Relaxed surfaces of GaAlN2 (Pna21)

Miller indices refer to the conventional cell with roughly a = 5.4 Å, b = 6.3 Å, c = 5.1 Å. A slab's termination, or an adsorbate's site, needn't be the most stable one. Unless it was free, the lattice is the bulk crystal's, which may come from another functional.

A (100) slab (8 Al, 8 Ga and 16 N atoms), relaxed in r2SCAN:
32
Lattice="5.0841 0 0 0 6.2828 0 0 0 23.0682" pbc="T T F"
N 4.477 2.325 7.02
N 4.41 5.532 7.053
Ga 2.683 2.35 7.251
Al 2.665 5.501 7.268
Al 5.053 0.778 7.813
Ga 5.048 3.936 7.811
N 1.858 0.755 7.858
N 1.92 3.956 7.923
N 4.498 0.818 9.691
N 4.423 3.894 9.75
Ga 2.552 0.786 9.763
Al 2.543 3.925 9.766
N 1.878 2.389 10.599
Al 5.068 2.358 10.597
Ga 5.066 5.495 10.609
N 1.946 5.463 10.655
N 4.488 2.322 12.413
Ga 2.524 2.354 12.459
Al 2.526 5.5 12.471
N 4.421 5.53 12.469
Al 0.001 0.784 13.303
N 1.881 0.753 13.319
Ga 0.009 3.927 13.305
N 1.956 3.959 13.377
N 4.462 0.814 15.145
N 4.4 3.896 15.21
Ga 2.506 0.795 15.257
Al 2.511 3.919 15.255
Al 0.122 2.359 15.801
Ga 0.141 5.491 15.817
N 1.868 2.39 16.015
N 1.935 5.467 16.048

A (120) slab (16 Al, 16 Ga and 32 N atoms), relaxed in r2SCAN:
64
Lattice="5.0841 0 0 0 12.5708 0 0 0 23.0958" pbc="T T F"
N 1.939 1.614 7.042
N 1.869 10.995 6.997
N 1.936 4.722 7.104
N 1.864 7.815 7.06
Ga 0.147 1.577 7.279
Ga 0.14 4.728 7.284
Al 0.119 7.857 7.275
Al 0.126 10.992 7.269
Al 2.514 3.155 7.845
Al 2.507 6.298 7.838
Ga 2.501 9.418 7.805
Ga 2.51 12.561 7.813
N 4.4 6.326 7.888
N 4.459 9.428 7.857
N 4.464 12.536 7.928
N 4.404 3.149 7.955
N 1.886 3.138 9.691
N 1.957 6.33 9.718
Al 5.082 -0.001 9.773
Al 0.001 3.138 9.775
Ga 0.012 6.294 9.788
Ga 0.009 9.442 9.786
N 1.95 9.437 9.777
N 1.878 12.531 9.751
Ga 2.523 1.563 10.613
N 4.486 1.569 10.598
Ga 2.527 4.711 10.612
Al 2.527 7.87 10.62
Al 2.522 11.008 10.62
N 4.417 11.043 10.626
N 4.49 4.678 10.658
N 4.422 7.868 10.685
N 1.88 7.853 12.411
N 1.948 11.043 12.437
N 1.944 1.582 12.498
Ga 5.065 1.588 12.483
N 1.875 4.678 12.47
Al 5.064 4.713 12.476
Al 5.069 7.851 12.476
Ga 5.069 11.01 12.484
Al 2.543 0.013 13.321
Al 2.54 3.151 13.323
N 4.42 3.19 13.345
Ga 2.551 6.279 13.31
N 4.492 6.284 13.318
Ga 2.554 9.427 13.308
N 4.428 0.012 13.404
N 4.499 9.391 13.378
N 1.862 0.001 15.141
N 1.922 3.185 15.168
N 1.917 6.293 15.239
N 1.858 9.396 15.208
Ga 5.052 3.16 15.283
Ga 5.043 6.303 15.291
Al 5.049 9.424 15.258
Al 5.056 12.566 15.251
Ga 2.689 1.573 15.817
Al 2.668 4.729 15.827
Al 2.661 7.864 15.82
Ga 2.682 10.993 15.811
N 4.406 7.906 16.035
N 4.478 10.999 15.992
N 4.481 1.537 16.054
N 4.411 4.726 16.099

A (110) slab (12 Al, 12 Ga and 24 N atoms), relaxed in r2SCAN with the first 16 atoms held:
48
Lattice="5.0841 0 0 0 8.3133 0 0 0 25.5938" pbc="T T F"
Ga 0.001 3.868 11.093
N 1.96 3.908 11.084
N 4.502 2.039 11.431
Ga 2.543 2.079 11.422
Ga 0.001 6.84 12.12
N 1.96 6.826 12.158
N 4.435 5.045 12.501
Al 2.542 5.058 12.462
N 1.893 1.446 13.144
Al 0 1.486 13.138
Al 2.542 8.026 13.492
N 4.435 8.066 13.485
N 1.893 4.467 14.129
Al 0 4.454 14.167
Ga 2.543 2.672 14.509
N 4.502 2.686 14.472
N 1.929 0.318 6.972
Ga 0.124 0.148 7.184
N 4.462 6.78 7.337
Ga 2.649 7.007 7.48
N 1.935 3.255 8.068
Ga 0.13 3.195 8.235
Al 2.52 1.532 8.252
N 4.414 1.479 8.343
N 1.879 6.175 9.03
Al 5.078 6.205 8.988
Al 2.526 4.436 9.332
N 4.413 4.49 9.362
N 1.9 0.901 10.001
Al 0.005 0.87 10.069
Ga 2.54 7.426 10.403
N 4.503 7.417 10.354
Ga 5.083 7.426 15.2
N 1.962 7.487 15.204
Ga 2.554 5.664 15.517
N 4.511 5.601 15.56
N 1.935 2.085 16.274
Ga 5.066 2.12 16.286
Al 2.534 0.337 16.618
N 4.423 0.316 16.614
N 1.868 5.009 17.313
Al 2.656 3.356 17.376
Al 5.054 5.003 17.358
N 4.41 3.309 17.588
Al 0.096 7.829 18.098
N 1.859 8.053 18.232
Ga 2.653 6.397 18.402
N 4.462 6.265 18.583

A (210) slab (20 Al, 20 Ga and 40 N atoms), relaxed in r2SCAN with the first 31 atoms held:
80
Lattice="5.0841 0 0 0 13.6943 0 0 0 25.9994" pbc="T T F"
Ga 2.543 5.226 10.702
N 4.502 5.186 10.698
Ga 0.001 7.032 10.926
N 1.96 7.072 10.93
Ga 2.543 10.629 11.327
N 4.502 10.654 11.296
Al 0 12.432 11.536
N 1.893 12.455 11.503
Al 2.542 2.347 11.965
N 4.435 2.387 11.971
Al 0 4.145 12.16
N 1.893 4.105 12.155
N 4.435 7.732 12.622
Al 2.542 7.755 12.589
N 1.96 9.533 12.83
Ga 0.001 9.558 12.798
N 4.502 13.115 13.196
Ga 2.543 13.155 13.199
Ga 0.001 1.267 13.424
N 1.96 1.307 13.427
Ga 2.543 4.864 13.825
N 4.502 4.889 13.793
Al 0 6.667 14.034
N 1.893 6.69 14.001
Al 2.542 10.277 14.463
N 4.435 10.317 14.469
N 1.893 12.035 14.652
Al 0 12.075 14.658
Al 2.542 1.99 15.087
N 4.435 1.967 15.12
Ga 0.001 3.793 15.296
N 4.403 0.231 6.96
Al 2.648 0.349 7.176
N 1.857 1.951 7.165
Al 0.096 1.791 7.358
N 4.401 5.57 7.63
Al 2.637 5.739 7.811
N 1.916 7.378 7.849
Ga 0.097 7.21 7.982
N 4.478 10.952 8.227
Ga 5.058 12.744 8.313
Ga 2.675 11.076 8.427
N 1.936 12.823 8.391
Ga 2.534 2.723 8.776
N 4.488 2.735 8.793
N 1.878 4.527 8.986
Al 5.07 4.503 8.99
Al 2.528 8.126 9.425
N 4.417 8.165 9.466
N 1.871 9.874 9.649
Al 5.071 9.923 9.62
Al 2.546 13.538 10.107
N 4.436 13.492 10.111
N 1.959 1.615 10.326
Ga 5.081 1.615 10.312
N 1.963 3.776 15.334
N 4.504 7.336 15.701
Ga 2.54 7.397 15.691
Ga 0.012 9.175 15.904
N 1.97 9.241 15.944
N 4.482 12.818 16.295
Ga 2.532 12.783 16.367
N 1.88 0.915 16.506
Al 5.077 0.889 16.569
Al 2.531 4.517 17.012
N 4.419 4.547 16.988
N 1.876 6.263 17.163
Al 5.072 6.288 17.212
Ga 0.135 11.636 17.581
N 4.416 9.923 17.673
Al 2.521 9.975 17.688
N 1.939 11.709 17.796
Ga 2.652 1.801 18.029
N 4.465 1.578 18.179
Ga 0.108 3.282 18.214
N 1.921 3.458 18.411
Ga 2.641 7.229 18.639
N 4.458 7.057 18.774
Al 0.106 8.687 18.826
N 1.863 8.856 19.011

A (320) slab (28 Al, 28 Ga and 56 N atoms), relaxed in r2SCAN with the first 64 atoms held:
112
Lattice="5.0841 0 0 0 21.7673 0 0 0 24.9416" pbc="T T F"
N 4.502 0.414 10.1
Ga 2.543 0.455 10.099
Ga 0.001 2.274 10.115
N 1.96 2.315 10.114
Ga 2.543 5.894 10.101
N 4.502 5.915 10.066
Al 0 7.709 10.101
N 1.893 7.728 10.066
Al 2.542 11.344 10.113
N 4.435 11.384 10.114
N 1.893 13.112 10.1
Al 0 13.152 10.101
Al 2.542 16.787 10.113
N 4.435 16.768 10.148
Ga 0.001 18.602 10.113
N 1.96 18.581 10.148
N 4.502 14.079 11.638
N 1.893 15.892 11.637
Al 2.542 3.183 11.684
N 4.435 3.164 11.719
Ga 0.001 4.999 11.685
N 1.96 4.977 11.719
Ga 2.543 8.618 11.671
N 4.502 8.578 11.672
Ga 0.001 10.438 11.686
N 1.96 10.478 11.685
Ga 2.543 14.058 11.672
Al 0 15.873 11.673
Al 2.542 19.508 11.685
N 4.435 19.548 11.686
Al 0 21.316 11.672
N 1.893 21.276 11.671
Ga 2.543 0.454 13.243
N 4.502 0.475 13.209
Al 0 2.269 13.244
N 1.893 2.288 13.209
Al 0 7.712 13.243
N 1.893 7.672 13.242
N 4.502 16.741 13.243
Ga 2.543 16.782 13.242
Al 2.542 5.904 13.256
N 4.435 5.944 13.257
Al 2.542 11.347 13.255
N 4.435 11.328 13.291
N 1.96 13.141 13.291
Ga 0.001 13.162 13.256
Ga 0.001 18.601 13.258
N 1.96 18.642 13.256
N 4.502 3.137 14.814
Ga 2.543 3.178 14.813
Ga 0.001 4.998 14.829
N 1.96 5.038 14.828
Ga 2.543 8.617 14.815
N 4.502 8.638 14.78
Al 0 10.432 14.815
N 1.893 10.452 14.78
Al 2.542 14.067 14.827
N 4.435 14.107 14.828
N 1.893 15.835 14.814
Al 0 15.875 14.815
Al 2.542 19.51 14.827
Ga 0.001 21.325 14.828
N 4.435 19.491 14.862
N 1.96 21.304 14.862
N 4.408 0.435 7.011
N 1.924 2.254 7.027
Al 2.653 0.633 7.172
Ga 0.115 2.086 7.173
N 1.878 21.284 8.44
Al 2.52 3.264 8.466
N 4.418 3.259 8.491
Al 5.066 21.239 8.45
N 1.892 4.973 8.578
N 4.421 8.593 8.606
N 1.939 10.422 8.616
N 4.48 14.025 8.569
N 1.94 15.92 8.579
N 4.498 19.502 8.554
Al 0.135 4.891 8.74
Ga 2.666 14.221 8.73
Ga 0.125 15.717 8.738
Ga 2.692 19.594 8.729
Al 2.656 8.786 8.755
Ga 0.121 10.262 8.751
Ga 0.147 13.071 16.19
Ga 2.686 16.877 16.173
N 1.953 13.212 16.345
N 4.494 16.789 16.297
Al 2.531 0.475 16.441
N 4.417 0.508 16.416
N 1.873 2.228 16.402
Al 5.067 2.263 16.437
Al 2.528 5.914 16.447
N 1.945 7.694 16.446
N 4.483 11.339 16.428
N 1.875 18.582 16.393
N 4.42 5.896 16.45
Ga 5.075 7.715 16.45
Ga 2.519 11.418 16.479
Al 5.063 18.52 16.455
Ga 2.639 3.35 17.763
Al 0.095 4.829 17.759
Al 2.639 8.805 17.757
Al 0.109 10.26 17.771
Ga 2.666 19.674 17.78
Ga 0.107 21.152 17.769
N 4.456 3.199 17.912
N 1.858 5.018 17.924
N 1.918 21.351 17.949
N 4.401 8.67 17.961
N 1.865 10.403 17.964
N 4.471 19.46 17.951

A (010) slab (8 Al, 8 Ga and 16 N atoms), relaxed in r2SCAN:
32
Lattice="5.0841 0 0 0 5.4441 0 0 0 25.0034" pbc="T T F"
N 1.858 3.148 7.04
N 4.458 4.973 6.976
Al 0.096 3.343 7.199
Ga 2.646 4.812 7.198
Ga 5.073 0.477 8.523
Al 2.525 2.26 8.522
N 4.418 2.295 8.524
N 1.94 0.479 8.604
N 1.958 3.19 10.103
Ga 5.081 3.189 10.159
Al 2.534 4.991 10.158
N 4.427 5.025 10.176
N 1.883 0.423 11.686
Al 5.076 0.447 11.712
Ga 2.536 2.258 11.708
N 4.494 2.242 11.751
N 1.883 3.145 13.318
Al 5.076 3.169 13.292
Ga 2.536 4.98 13.295
N 4.494 4.964 13.252
Ga 5.081 0.467 14.845
Al 2.534 2.269 14.846
N 4.427 2.303 14.827
N 1.958 0.468 14.901
N 1.94 3.201 16.399
Ga 5.073 3.199 16.48
Al 2.525 4.983 16.482
N 4.418 5.017 16.48
Al 0.096 0.62 17.804
Ga 2.646 2.09 17.805
N 1.858 0.426 17.963
N 4.458 2.251 18.027

A (320) slab (28 Al, 28 Ga and 56 N atoms), relaxed in r2SCAN:
112
Lattice="5.0841 0 0 0 21.7673 0 0 0 23.4501" pbc="T T F"
N 4.4 0.479 7.025
N 1.856 2.221 7.008
N 4.398 5.863 7.048
N 4.456 11.306 7.006
N 1.917 13.204 7.019
N 4.458 16.805 6.984
N 1.862 18.626 6.975
N 1.912 7.69 7.054
Al 2.638 0.625 7.222
Al 0.094 2.083 7.214
Al 2.636 6.059 7.216
Ga 0.095 7.532 7.207
Ga 2.644 11.508 7.186
Ga 0.105 12.993 7.197
Ga 2.646 16.961 7.191
Al 0.104 18.43 7.203
Ga 2.528 3.175 8.524
N 4.485 3.183 8.537
N 1.877 4.994 8.526
Al 5.069 4.966 8.523
Al 2.521 8.635 8.524
N 1.87 10.393 8.549
Al 5.066 10.415 8.516
Al 2.526 14.087 8.535
Ga 5.069 15.87 8.54
Ga 2.532 19.511 8.538
Ga 5.071 21.304 8.547
N 4.412 8.659 8.564
N 4.414 14.053 8.604
N 1.939 15.868 8.612
N 4.487 19.46 8.577
N 1.945 21.353 8.593
N 4.5 5.84 10.135
N 1.955 7.767 10.143
Ga 2.534 11.346 10.145
N 4.496 11.349 10.094
Al 5.074 13.15 10.149
N 1.885 13.187 10.099
N 4.43 0.426 10.202
Al 2.536 0.46 10.182
N 1.956 2.257 10.196
Ga 5.081 2.263 10.18
Ga 2.539 5.901 10.151
Ga 5.079 7.708 10.16
Al 2.532 16.789 10.175
N 4.425 16.818 10.163
N 1.885 18.561 10.153
Al 5.076 18.587 10.169
Al 2.534 3.18 11.733
N 4.427 3.22 11.737
N 1.885 4.949 11.713
Al 5.076 4.989 11.717
Al 2.532 8.627 11.717
Ga 5.073 10.443 11.718
N 4.488 14.017 11.713
Ga 2.529 14.059 11.715
N 1.946 15.92 11.737
Ga 5.071 15.878 11.735
Ga 2.531 19.494 11.732
N 4.491 19.516 11.699
N 1.882 21.331 11.698
Al 5.074 21.309 11.733
N 4.424 8.606 11.752
N 1.949 10.421 11.752
N 1.888 7.743 13.248
N 4.497 0.403 13.307
Ga 2.537 0.461 13.29
N 1.958 2.329 13.315
Ga 5.081 2.268 13.299
Ga 2.539 5.906 13.27
N 4.498 5.912 13.254
Al 5.078 7.709 13.268
Al 2.534 11.35 13.281
N 4.427 11.376 13.297
N 1.883 13.119 13.287
Al 5.074 13.147 13.275
Al 2.532 16.787 13.301
Ga 5.076 18.59 13.305
N 4.427 16.749 13.351
N 1.954 18.588 13.356
N 4.481 14.069 14.838
N 1.872 15.884 14.846
Al 2.527 3.204 14.928
N 4.419 3.175 14.924
N 1.943 4.987 14.913
Ga 5.07 4.994 14.926
Ga 2.529 8.633 14.903
N 4.487 8.584 14.857
Ga 5.074 10.425 14.912
N 1.945 10.477 14.873
Ga 2.527 14.067 14.91
Al 5.068 15.849 14.916
Al 2.524 19.522 14.934
N 4.412 19.544 14.901
N 1.87 21.278 14.886
Al 5.063 21.302 14.927
Ga 2.637 0.637 16.243
Al 0.093 2.11 16.234
Al 2.636 6.086 16.236
Al 0.096 7.545 16.228
Al 2.646 11.507 16.247
Ga 0.104 12.976 16.259
Ga 2.647 16.943 16.253
Ga 0.102 18.429 16.264
N 4.454 0.48 16.396
N 1.856 2.306 16.402
N 4.398 5.949 16.442
N 1.858 7.691 16.425
N 4.459 16.733 16.431
N 1.914 18.63 16.444
N 4.404 11.31 16.475
N 1.916 13.132 16.466

A (100) slab (12 Al, 12 Ga and 24 N atoms), relaxed in r2SCAN with the first 24 atoms held:
48
Lattice="5.0841 0 0 0 6.2828 0 0 0 28.5123" pbc="T T F"
Al 0 2.355 10.62
N 1.893 2.39 10.599
Ga 0.001 5.499 10.635
N 1.96 5.463 10.654
N 4.502 2.322 12.414
Ga 2.543 2.357 12.433
Al 2.542 5.497 12.448
N 4.435 5.531 12.469
Al 0 0.786 13.342
N 1.893 0.752 13.321
Ga 0.001 3.925 13.357
N 1.96 3.961 13.376
N 4.502 0.82 15.136
Ga 2.543 0.784 15.155
Al 2.542 3.928 15.17
N 4.435 3.893 15.191
N 1.893 2.39 16.043
Al 0 2.355 16.064
Ga 0.001 5.499 16.079
N 1.96 5.463 16.098
N 4.502 2.322 17.858
Ga 2.543 2.357 17.877
Al 2.542 5.497 17.892
N 4.435 5.531 17.913
N 4.496 2.326 7.029
N 4.429 5.532 7.061
Ga 2.702 2.351 7.252
Al 2.683 5.501 7.269
Al 5.071 0.777 7.823
Ga 5.065 3.937 7.826
N 1.878 0.755 7.862
N 1.939 3.956 7.927
N 4.518 0.818 9.7
Ga 2.574 0.785 9.76
Al 2.564 3.926 9.763
N 4.443 3.895 9.762
Al 0.022 0.785 18.749
N 1.901 0.754 18.751
Ga 0.032 3.927 18.752
N 1.976 3.959 18.813
N 4.481 0.815 20.585
Ga 2.523 0.796 20.686
Al 2.529 3.919 20.689
N 4.42 3.896 20.65
Al 0.141 2.359 21.243
Ga 0.16 5.492 21.26
N 1.887 2.39 21.452
N 1.954 5.468 21.483

A (120) slab (24 Al, 24 Ga and 48 N atoms), relaxed in r2SCAN with the first 32 atoms held:
96
Lattice="5.0841 0 0 0 12.5708 0 0 0 28.5377" pbc="T T F"
N 1.893 7.854 12.412
N 1.96 11.045 12.439
Ga 0.001 1.583 12.458
N 1.96 1.582 12.498
Al 0 4.713 12.451
N 1.893 4.677 12.47
Al 0 7.855 12.452
Ga 0.001 11.01 12.46
N 4.435 3.188 13.347
N 4.502 6.284 13.318
Al 2.542 0.011 13.365
N 4.435 0.012 13.405
Al 2.542 3.153 13.366
Ga 2.543 6.282 13.359
Ga 2.543 9.426 13.357
N 4.502 9.392 13.378
N 1.893 12.569 15.133
Al 0 -0.001 15.173
Ga 0.001 3.155 15.181
N 1.96 3.189 15.16
Ga 0.001 6.299 15.179
N 1.96 6.298 15.219
Al 0 9.428 15.172
N 1.893 9.393 15.191
N 4.502 10.999 16.039
N 4.502 1.536 16.099
Ga 2.543 1.571 16.077
Al 2.542 4.726 16.086
N 4.435 4.727 16.126
Al 2.542 7.868 16.087
N 4.435 7.904 16.068
Ga 2.543 10.998 16.08
N 1.945 1.613 7.038
N 1.874 10.995 6.994
N 1.941 4.722 7.101
N 1.869 7.815 7.058
Ga 0.152 1.577 7.271
Ga 0.145 4.728 7.276
Al 0.124 7.857 7.268
Al 0.131 10.992 7.262
Al 2.519 3.155 7.844
Al 2.512 6.298 7.838
Ga 2.506 9.418 7.806
Ga 2.514 12.561 7.814
N 4.41 3.149 7.949
N 4.405 6.325 7.882
N 4.464 9.428 7.852
N 4.469 12.536 7.923
N 1.894 3.138 9.689
N 1.965 6.33 9.715
N 1.885 12.531 9.749
Al 0.01 3.138 9.766
Ga 0.021 6.294 9.779
Ga 0.017 9.441 9.777
N 1.957 9.438 9.775
Al 0.006 12.569 9.765
Ga 2.526 1.562 10.621
N 4.493 1.569 10.593
Ga 2.53 4.711 10.619
Al 2.53 7.87 10.628
Al 2.526 11.008 10.628
N 4.424 11.042 10.62
N 4.497 4.678 10.652
N 4.428 7.867 10.678
N 1.882 1.539 17.917
Al 5.068 1.573 17.909
N 1.886 4.714 17.86
Al 5.072 4.711 17.91
N 1.955 7.903 17.886
Ga 5.072 7.87 17.918
N 1.951 11.012 17.945
Ga 5.068 11.019 17.917
Al 2.548 0.012 18.773
N 4.427 0.05 18.789
Ga 2.559 3.14 18.761
N 4.499 3.144 18.762
Ga 2.563 6.287 18.759
N 4.507 6.251 18.822
Al 2.552 9.443 18.772
N 4.436 9.443 18.849
N 1.927 0.045 20.614
N 1.867 9.432 20.588
Ga 5.056 0.02 20.724
N 1.922 3.153 20.685
Ga 5.048 3.163 20.732
N 1.863 6.256 20.656
Al 5.054 6.283 20.7
Al 5.061 9.426 20.693
Al 2.673 1.589 21.276
Al 2.666 4.724 21.269
Ga 2.687 7.853 21.261
Ga 2.694 11.004 21.267
N 4.483 7.86 21.437
N 4.417 1.586 21.543
N 4.411 4.766 21.48
N 4.487 10.968 21.499

A (110) slab (20 Al, 20 Ga and 40 N atoms), relaxed in r2SCAN with the first 32 atoms held:
80
Lattice="5.0841 0 0 0 8.3133 0 0 0 33.8225" pbc="T T F"
N 1.893 1.446 13.144
Al 0 1.486 13.138
Al 2.542 8.026 13.492
N 4.435 8.066 13.485
N 1.893 4.467 14.129
Al 0 4.454 14.167
Ga 2.543 2.672 14.509
N 4.502 2.686 14.472
Ga 0.001 7.434 15.208
N 1.96 7.473 15.199
Ga 2.543 5.644 15.536
N 4.502 5.604 15.545
Ga 0.001 2.092 16.234
N 1.96 2.078 16.272
Al 2.542 0.309 16.577
N 4.435 0.297 16.615
N 1.893 5.011 17.258
Al 0 5.051 17.252
Al 2.542 3.278 17.606
N 4.435 3.318 17.6
N 1.893 8.032 18.243
Al 0 8.02 18.281
Ga 2.543 6.237 18.624
N 4.502 6.251 18.586
Ga 0.001 2.685 19.322
N 1.96 2.725 19.313
Ga 2.543 0.895 19.65
N 4.502 0.856 19.659
Ga 0.001 5.657 20.349
N 1.96 5.643 20.387
Al 2.542 3.874 20.691
N 4.435 3.862 20.729
N 1.931 0.311 6.967
Ga 0.127 0.141 7.182
N 4.464 6.774 7.34
Ga 2.652 7.002 7.481
N 1.938 3.251 8.074
Al 2.522 1.527 8.245
Ga 0.132 3.191 8.249
N 4.416 1.473 8.34
N 1.881 6.171 9.031
Al 5.08 6.198 8.991
Al 2.531 4.434 9.335
N 4.418 4.484 9.378
N 1.898 0.893 9.992
Al 0.004 0.862 10.063
Ga 2.54 7.42 10.405
N 4.503 7.412 10.355
Ga 0.011 3.867 11.122
N 1.962 3.913 11.089
N 4.502 2.032 11.42
Ga 2.534 2.075 11.401
Ga 0.002 6.839 12.121
N 1.959 6.822 12.163
N 4.432 5.046 12.505
Al 2.541 5.054 12.461
N 1.888 0.261 21.368
Al 5.081 0.307 21.369
Al 2.542 6.845 21.719
N 4.432 6.886 21.71
N 1.89 3.291 22.368
Al 5.075 3.274 22.414
Ga 2.551 1.487 22.708
N 4.501 1.501 22.693
Ga 5.081 6.248 23.426
N 1.96 6.309 23.431
N 4.508 4.425 23.797
Ga 2.551 4.488 23.751
N 1.937 0.907 24.486
Ga 5.068 0.94 24.511
Al 2.533 7.475 24.843
N 4.422 7.451 24.84
N 1.867 3.831 25.544
Al 2.656 2.177 25.591
Al 5.053 3.825 25.592
N 4.41 2.129 25.81
Al 0.095 6.652 26.325
N 1.858 6.877 26.457
Ga 2.652 5.221 26.632
N 4.461 5.089 26.814
